Relaxed structures from a DFT study of the aqueous equilibrium [Ge(H2PO4)(OH)3(H2O)] ⇌ [Ge(HPO4)(OH)3]⁻ + H2O + H⁺; ligand, in any protonation state: phosphate

They can include metastable forms and fragments. Learned potentials proposed many of the starting structures.

A dissolved species (1 Ge, 7 H, 8 O and 1 P atoms, singlet), relaxed in B3LYP-D4 in a continuum of water:
17
pbc="F F F"
Ge 0.537 0.233 -0.979
O -0.794 0.192 0.396
P -0.847 -0.464 1.786
O -1.989 -1.556 1.61
O 0.441 -0.996 2.293
O -1.4 0.606 2.82
O 0.55 2.012 -1.093
O -0.445 -0.674 -2.156
O 1.931 0.257 -2.54
O 1.843 -0.585 -0.095
H -2.173 -2.089 2.404
H -2.264 0.996 2.599
H -0.045 2.396 -0.429
H -1.312 -0.886 -1.774
H 1.631 0.705 -3.35
H 2.787 0.659 -2.311
H 1.549 -0.806 0.818

A dissolved species (1 Ge, 5 H, 7 O and 1 P atoms, singlet), relaxed in B3LYP-D4 in a continuum of water:
14
pbc="F F F"
Ge 0.453 -1.289 0.037
O 0.888 0.382 0.578
P 0.165 1.757 0.365
O -1.173 1.539 1.195
O 0.961 2.927 0.766
O -0.24 1.844 -1.162
O -0.371 -0.9 -1.486
O -0.502 -2.128 1.248
O 1.924 -2.234 -0.077
H -1.77 2.307 1.229
H -0.532 0.981 -1.542
H -0.982 -1.585 -1.807
H -1.348 -1.683 1.43
H 2.526 -1.92 -0.774

A dissolved species (1 Ge, 9 H, 9 O and 1 P atoms, singlet), relaxed in B3LYP-D4 in a continuum of water:
20
pbc="F F F"
Ge 0.403 0.549 -0.859
O 0.265 -1.001 0.357
P -0.371 -0.982 1.761
O -0.252 -2.419 2.407
O 0.258 0.016 2.676
O -1.929 -0.762 1.562
O -0.417 -0.677 -2.301
O 0.621 1.953 -2.002
O 2.063 -0.05 -1.297
O 1.073 1.645 0.745
O -1.349 0.926 -0.38
H -2.027 -0.074 0.84
H 2.033 1.797 0.709
H 2.29 -0.812 -0.744
H 0.137 -1.445 -2.526
H -1.505 1.878 -0.284
H 0.882 1.167 1.607
H -0.196 2.462 -2.108
H -1.298 -1.027 -2.074
H -0.679 -3.142 1.912

A dissolved species (1 Ge, 5 H, 7 O and 1 P atoms, singlet), relaxed in B3LYP-D4 in a continuum of water:
14
pbc="F F F"
Ge -1.143 -0.564 0.294
O 0.278 0.153 1.142
P 1.64 0.687 0.576
O 2.646 0.981 1.607
O 1.154 1.939 -0.272
O 2.175 -0.393 -0.449
O -2.358 0.642 -0.111
O -0.359 -1.331 -1.105
O -1.763 -1.661 1.513
H 1.86 2.446 -0.711
H -0.876 -1.278 -1.927
H -2.084 1.22 -0.845
H -2.63 -2.036 1.279
H 1.461 -0.806 -0.991

A dissolved species (1 Ge, 7 H, 8 O and 1 P atoms, singlet), relaxed in B3LYP-D4 in a continuum of water:
17
pbc="F F F"
Ge 0.577 0.313 -0.62
O -1.235 -2.451 2.154
P -1.182 -1.187 1.405
O 0.067 -1.07 0.467
O -2.467 -1.006 0.491
O -1.143 0.059 2.39
O -0.938 1.25 -0.169
O 2.162 -1.037 -0.984
O 1.851 1.379 0.025
O 0.359 0.12 -2.377
H -2.428 -0.169 -0.022
H -1.108 0.909 1.901
H -1.02 2.115 -0.6
H 2.819 -0.724 -1.631
H 2.667 -1.276 -0.187
H 1.449 2.168 0.425
H -0.43 0.607 -2.668

A dissolved species (1 Ge, 7 H, 8 O and 1 P atoms, singlet), relaxed in B3LYP-D4 in a continuum of water:
17
pbc="F F F"
Ge -0.395 -0.352 -0.012
O 1.536 -0.277 0.094
P 1.593 1.14 0.785
O 0.028 1.334 0.843
O 2.351 1.266 2.047
O 2.204 2.188 -0.253
O -0.309 -1.28 1.823
O -2.16 -0.056 0.233
O -0.312 0.722 -1.778
O -0.298 -1.893 -0.95
H -0.887 1.508 -1.801
H 1.782 2.173 -1.131
H -1.134 -1.734 2.074
H -2.704 -0.756 -0.161
H -1.175 -2.243 -1.171
H -0.531 0.19 -2.564
H 0.411 -1.929 1.921

A dissolved species (1 Ge, 7 H, 8 O and 1 P atoms, singlet), relaxed in B3LYP-D4 in a continuum of water:
17
pbc="F F F"
Ge 0.393 0.191 0.764
O 0.433 0.683 -1.056
P -0.433 0.405 -2.31
O -1.933 0.277 -1.816
O -0.295 1.389 -3.4
O -0.009 -1.028 -2.871
O -1.28 -0.438 0.646
O 0.698 1.827 1.385
O 0.306 -0.292 2.81
O 1.722 -0.989 0.67
H -1.982 -0.031 -0.87
H 0.771 2.455 0.648
H -0.061 -1.758 -2.229
H -1.732 -0.556 1.497
H 0.393 -1.241 3.013
H 0.966 0.164 3.363
H 2.042 -1.057 -0.245

A dissolved species (1 Ge, 9 H, 9 O and 1 P atoms, singlet), relaxed in B3LYP-D4 in a continuum of water:
20
pbc="F F F"
Ge -0.449 0.78 -0.181
O 1.299 0.318 -0.766
P 2.377 -0.589 -0.137
O 2.404 -0.311 1.42
O 1.708 -2.044 -0.315
O 3.728 -0.497 -0.722
O -0.171 2.522 0.224
O -0.152 0.268 1.562
O -2.515 0.947 0.338
O -0.978 -1.329 -0.418
O -1.004 0.901 -1.905
H -0.208 3.067 -0.577
H 1.469 -0.113 1.733
H -1.859 1.356 -1.955
H 2.206 -2.786 0.069
H -0.163 -1.875 -0.36
H -2.645 1.219 1.264
H -0.686 -0.499 1.817
H -1.322 -1.466 -1.317
H -3.039 0.134 0.225

A dissolved species (1 Ge, 7 H, 8 O and 1 P atoms, singlet), relaxed in B3LYP-D4 in a continuum of water:
17
pbc="F F F"
Ge 0.672 0.427 -0.234
O -0.624 0.587 1.109
P -1.896 -0.221 1.483
O -1.413 -1.662 1.974
O -2.651 -0.579 0.143
O -2.771 0.468 2.452
O 1.801 -0.466 0.804
O 0.87 2.174 -0.491
O 2.174 0.338 -1.764
O -0.425 -0.508 -1.297
H -0.935 -1.658 2.822
H -2.015 -0.678 -0.615
H 0.234 2.666 0.056
H 2.676 -0.578 0.4
H 2.362 -0.54 -2.141
H 2.025 0.932 -2.52
H -0.083 -0.702 -2.184

A dissolved species (1 Ge, 9 H, 9 O and 1 P atoms, singlet), relaxed in B3LYP-D4 in a continuum of water:
20
pbc="F F F"
Ge 0.885 -0.461 -0.271
O -0.601 0.763 -0.39
P -1.436 1.302 0.799
O -0.441 2.12 1.72
O -2.462 2.368 0.252
O -2.177 0.229 1.521
O 1.464 0.36 1.278
O 1.838 0.466 -1.509
O -0.374 -1.647 0.895
O -0.266 -1.399 -1.811
O 1.915 -1.959 -0.286
H 0.418 1.599 1.765
H -2.075 3.143 -0.193
H 1.707 -0.282 1.963
H 1.416 1.316 -1.705
H -1.169 -1.132 1.215
H -0.716 -2.414 0.405
H 0.288 -1.766 -2.522
H -0.879 -0.775 -2.238
H 2.665 -1.829 -0.886

A dissolved species with 12 outer waters (1 Ge, 31 H, 20 O and 1 P atoms, singlet), relaxed in B3LYP-D4 in a continuum of water:
53
pbc="F F F"
Ge -0.643 1.356 0.5
O -0.85 1.558 -1.406
P -1.637 0.721 -2.433
O -3.124 0.624 -1.884
O -1.566 1.291 -3.805
O -1.083 -0.761 -2.453
O -2.348 0.823 0.647
O -0.32 3.083 0.739
O -0.376 1.127 2.478
O 0.748 0.245 0.26
H -3.085 0.663 -0.882
H -0.111 3.548 -0.11
H -1.316 -1.387 -1.672
H -2.515 -0.004 1.182
H -0.437 0.17 2.792
H 0.564 1.427 2.691
H 1.217 0.478 -0.577
O 3.179 2.415 0.369
H 4.145 2.488 0.34
H 2.938 1.872 -0.412
O -0.505 -1.397 3.223
H 0.052 -1.873 2.566
H -0.178 -1.636 4.124
O -1.59 -2.425 -0.561
H -1.828 -3.295 -0.965
H -0.735 -2.556 -0.083
O 0.692 -2.326 0.933
H 1.532 -2.78 0.772
H 0.824 -1.378 0.659
O 0.837 2.734 -3.614
H 1.201 3.037 -4.459
H -0.008 2.273 -3.829
O 2.292 1.019 -1.916
H 2.203 0.136 -2.348
H 1.812 1.636 -2.513
O -2.347 -4.765 -1.757
H -2.403 -5.523 -1.153
H -1.723 -5.048 -2.444
O -2.858 -1.543 1.788
H -2.112 -1.608 2.425
H -2.521 -1.98 0.974
O 1.595 -1.394 -3.056
H 0.646 -1.218 -2.878
H 1.812 -2.16 -2.503
O 0.423 4.492 -1.502
H 0.551 3.907 -2.286
H -0.257 5.126 -1.773
O 2.102 1.955 2.862
H 2.65 1.285 3.3
H 2.501 2.068 1.963
O 0.326 -1.979 5.772
H 0.438 -2.929 5.936
H 1.192 -1.593 5.979

A dissolved species with 12 outer waters (1 Ge, 29 H, 19 O and 1 P atoms, singlet), relaxed in B3LYP-D4 in a continuum of water:
50
pbc="F F F"
Ge 1.642 -0.783 0.123
O 2.111 0.889 0.629
P 1.381 2.22 1.014
O 0.079 1.738 1.745
O 2.263 3.106 1.815
O 0.957 2.957 -0.307
O 0.019 -0.677 -0.561
O 1.717 -1.825 1.547
O 2.876 -1.258 -1.019
H -0.634 2.46 1.972
H 0.368 2.439 -0.951
H -0.631 -1.363 -0.216
H 1.104 -1.467 2.262
H 2.481 -1.555 -1.9
O -2.439 -1.708 2.761
H -2.298 -2.002 1.829
H -3.113 -1.013 2.708
O 1.834 5.796 1.69
H 2.061 6.18 2.55
H 2.033 4.831 1.774
O -1.662 -2.542 0.275
H -2.086 -2.829 -0.571
H -0.993 -3.24 0.468
O 1.795 -2.076 -3.273
H 1.211 -1.352 -3.603
H 1.201 -2.788 -2.94
O -1.664 3.479 2.322
H -1.403 4.346 1.899
H -2.522 3.247 1.935
O 0.061 -0.67 3.282
H -0.849 -1.027 3.134
H 0.048 0.213 2.859
O 0.538 -4.161 0.612
H 1.065 -3.454 1.052
H 0.641 -4.96 1.152
O -0.492 1.524 -1.936
H -1.425 1.788 -1.952
H -0.452 0.678 -1.413
O 0.351 0.092 -4.218
H -0.437 -0.129 -4.737
H 0.019 0.65 -3.479
O -2.387 -3.439 -2.217
H -1.444 -3.713 -2.323
H -2.512 -2.716 -2.851
O 0.287 -4.135 -2.157
H 0.456 -4.201 -1.187
H 0.535 -4.998 -2.523
O -0.855 5.8 1.247
H 0.127 5.835 1.392
H -0.966 5.813 0.284

A dissolved species (1 Ge, 6 H, 8 O and 1 P atoms, charge -1, singlet), relaxed in B3LYP-D4 in a continuum of water:
16
pbc="F F F"
Ge -1.003 0.356 0.031
O 0.119 -1.249 -0.442
P 1.643 -1.393 -0.267
O 2.258 -2.67 -0.698
O 1.944 -1.14 1.282
O 2.303 -0.172 -1.056
O 0.069 1.255 -1.139
O -2.019 1.803 0.553
O -2.397 -0.583 -0.603
O -0.354 0.119 1.712
H -0.61 0.857 2.289
H 1.203 -0.608 1.685
H -2.091 -1.429 -0.964
H -2.625 2.087 -0.148
H 1.627 0.554 -1.175
H -0.066 2.213 -1.059

A dissolved species (1 Ge, 4 H, 7 O and 1 P atoms, charge -1, singlet), relaxed in B3LYP-D4 in a continuum of water:
13
pbc="F F F"
Ge 0.357 0.075 -1.116
O -1.63 -1.055 1.136
P -1.039 0.247 1.606
O -0.177 0.875 0.391
O -1.921 1.312 2.158
O 0.08 -0.04 2.737
O -0.579 -1.406 -1.324
O 2.096 -0.161 -0.859
O 0.02 1.1 -2.517
H 0.665 -0.787 2.523
H -1.082 -1.52 -0.473
H 2.556 -0.471 -1.657
H 0.656 1.83 -2.605

A dissolved species (1 Ge, 6 H, 8 O and 1 P atoms, charge -1, singlet), relaxed in B3LYP-D4 in a continuum of water:
16
pbc="F F F"
Ge -0.535 -0.841 -0.304
O 1.63 1.833 0.22
P 0.17 2.087 0.52
O -0.699 0.956 -0.202
O -0.417 3.417 0.199
O -0.088 1.844 2.099
O 0.271 -1.674 1.058
O -2.25 -1.122 0.233
O -0.591 -1.533 -1.956
O 1.533 -0.458 -0.944
H 1.753 0.452 -0.56
H 1.232 -1.714 0.925
H -2.442 -2.068 0.325
H -1.493 -1.841 -2.147
H 1.592 -0.374 -1.909
H 0.334 1.038 2.442

A dissolved species (1 Ge, 6 H, 8 O and 1 P atoms, charge -1, singlet), relaxed in B3LYP-D4 in a continuum of water:
16
pbc="F F F"
Ge -0.1 0.579 -0.802
O -0.153 -0.605 2.428
P 0.921 -1.205 1.546
O 0.382 -2.612 0.955
O 2.264 -1.483 2.126
O 1.097 -0.275 0.261
O 0.683 -0.093 -2.316
O -0.961 1.345 0.981
O 0.173 2.329 -1.091
O -1.721 -0.178 -0.939
H -0.539 -2.577 0.645
H 0.276 0.268 -3.119
H -0.747 0.654 1.696
H -0.519 2.165 1.255
H 0.676 2.45 -1.913
H -1.731 -0.764 -1.714

A dissolved species (1 Ge, 8 H, 9 O and 1 P atoms, charge -1, singlet), relaxed in B3LYP-D4 in a continuum of water:
19
pbc="F F F"
Ge -0.699 -0.373 0.176
O 0.773 -0.051 -1.104
P 2.224 0.357 -0.758
O 2.762 -0.737 0.266
O 2.116 1.723 0.054
O 3.158 0.501 -1.899
O -0.318 1.335 0.84
O -2.227 -0.452 1.207
O 0.453 -1.345 1.288
O -1.829 0.864 -1.333
O -1.229 -1.76 -0.901
H 1.213 1.753 0.508
H -0.569 -1.901 -1.596
H -2.633 0.409 -1.63
H -2.683 -1.294 1.056
H -0.686 1.441 1.73
H 0.33 -1.086 2.214
H -2.133 1.695 -0.93
H 1.978 -1.079 0.809

A dissolved species with 12 outer waters (1 Ge, 30 H, 20 O and 1 P atoms, charge -1, singlet), relaxed in B3LYP-D4 in a continuum of water:
52
pbc="F F F"
Ge -1.139 0.407 0.953
O 0.053 -1.155 0.368
P 1.577 -1.117 0.331
O 2.258 -2.371 -0.124
O 2.078 -0.738 1.788
O 1.992 0.081 -0.634
O -0.301 1.306 -0.366
O -2.242 1.821 1.412
O -2.512 -0.703 0.636
O -0.229 0.282 2.512
H -0.334 1.075 3.101
H 1.32 -0.282 2.271
H -2.246 -1.617 0.364
H -2.932 1.553 2.037
H 1.232 0.738 -0.683
H -0.714 2.151 -0.675
O -3.929 2.836 -1.891
H -4.038 1.88 -1.648
H -4.497 3.318 -1.272
O -2.143 -3.286 -0.21
H -1.243 -3.699 -0.279
H -2.663 -3.902 0.327
O -0.27 2.386 4.22
H -1.16 2.689 4.454
H 0.119 3.125 3.686
O 4.792 0.097 -1.387
H 3.843 0.228 -1.206
H 4.976 -0.78 -0.984
O 5.017 -2.465 -0.21
H 4.04 -2.493 -0.09
H 5.379 -2.439 0.688
O -1.367 3.574 -1.46
H -0.952 3.824 -2.299
H -2.306 3.328 -1.676
O 0.776 4.298 2.579
H 0.945 5.159 2.99
H -0.035 4.428 2.017
O -4.184 0.182 -1.328
H -5.083 -0.064 -1.064
H -3.601 -0.138 -0.593
O 0.334 -4.437 -0.453
H 1.014 -3.753 -0.278
H 0.475 -4.671 -1.399
O -1.525 4.415 1.177
H -1.384 4.385 0.207
H -1.827 3.49 1.364
O 0.908 -4.858 -3.154
H 1.404 -5.675 -3.315
H 1.592 -4.143 -3.127
O 2.633 -2.75 -2.843
H 2.522 -2.583 -1.879
H 3.578 -2.934 -2.956

A dissolved species with 12 outer waters (1 Ge, 28 H, 19 O and 1 P atoms, charge -1, singlet), relaxed in B3LYP-D4 in a continuum of water:
49
pbc="F F F"
Ge 0.3 -0.025 -2.118
O -2.112 -1.412 -0.566
P -1.427 -0.446 0.374
O -0.186 0.204 -0.41
O -2.262 0.663 0.948
O -0.739 -1.221 1.577
O -0.45 -1.545 -2.635
O 2.067 -0.132 -2.161
O -0.254 1.327 -3.107
H -0.001 -1.877 1.29
H -1.205 -1.692 -1.995
H 2.408 0.78 -2.343
H 0.46 2.005 -3.122
O 0.811 -3.834 -1.603
H 1.657 -4.029 -2.034
H 0.451 -3.058 -2.085
O 0.672 0.353 3.479
H 1.344 0.789 2.906
H 0.209 -0.258 2.869
O 1.384 3.304 -0.064
H 1.758 2.65 0.571
H 0.404 3.214 0.006
O 2.506 1.466 1.704
H 2.793 0.657 1.209
H 3.311 1.821 2.11
O 3.079 -0.808 0.303
H 2.803 -0.592 -0.621
H 4.009 -1.076 0.245
O -3.37 0.545 5.235
H -2.778 1.005 4.587
H -3.683 1.247 5.823
O -1.724 1.767 3.413
H -0.826 1.389 3.558
H -1.971 1.393 2.534
O -1.387 3.139 0.058
H -1.739 3.788 0.686
H -1.718 2.268 0.383
O 1.203 -2.753 0.902
H 1.928 -2.104 0.738
H 1.054 -3.18 0.022
O 2.165 2.579 -2.519
H 2.765 3.225 -2.92
H 1.93 2.923 -1.61
O -4.515 -2.574 0
H -4.381 -3.522 -0.147
H -3.636 -2.165 -0.193
O -1.189 -1.781 -5.325
H -0.984 -2.695 -5.573
H -0.933 -1.719 -4.38
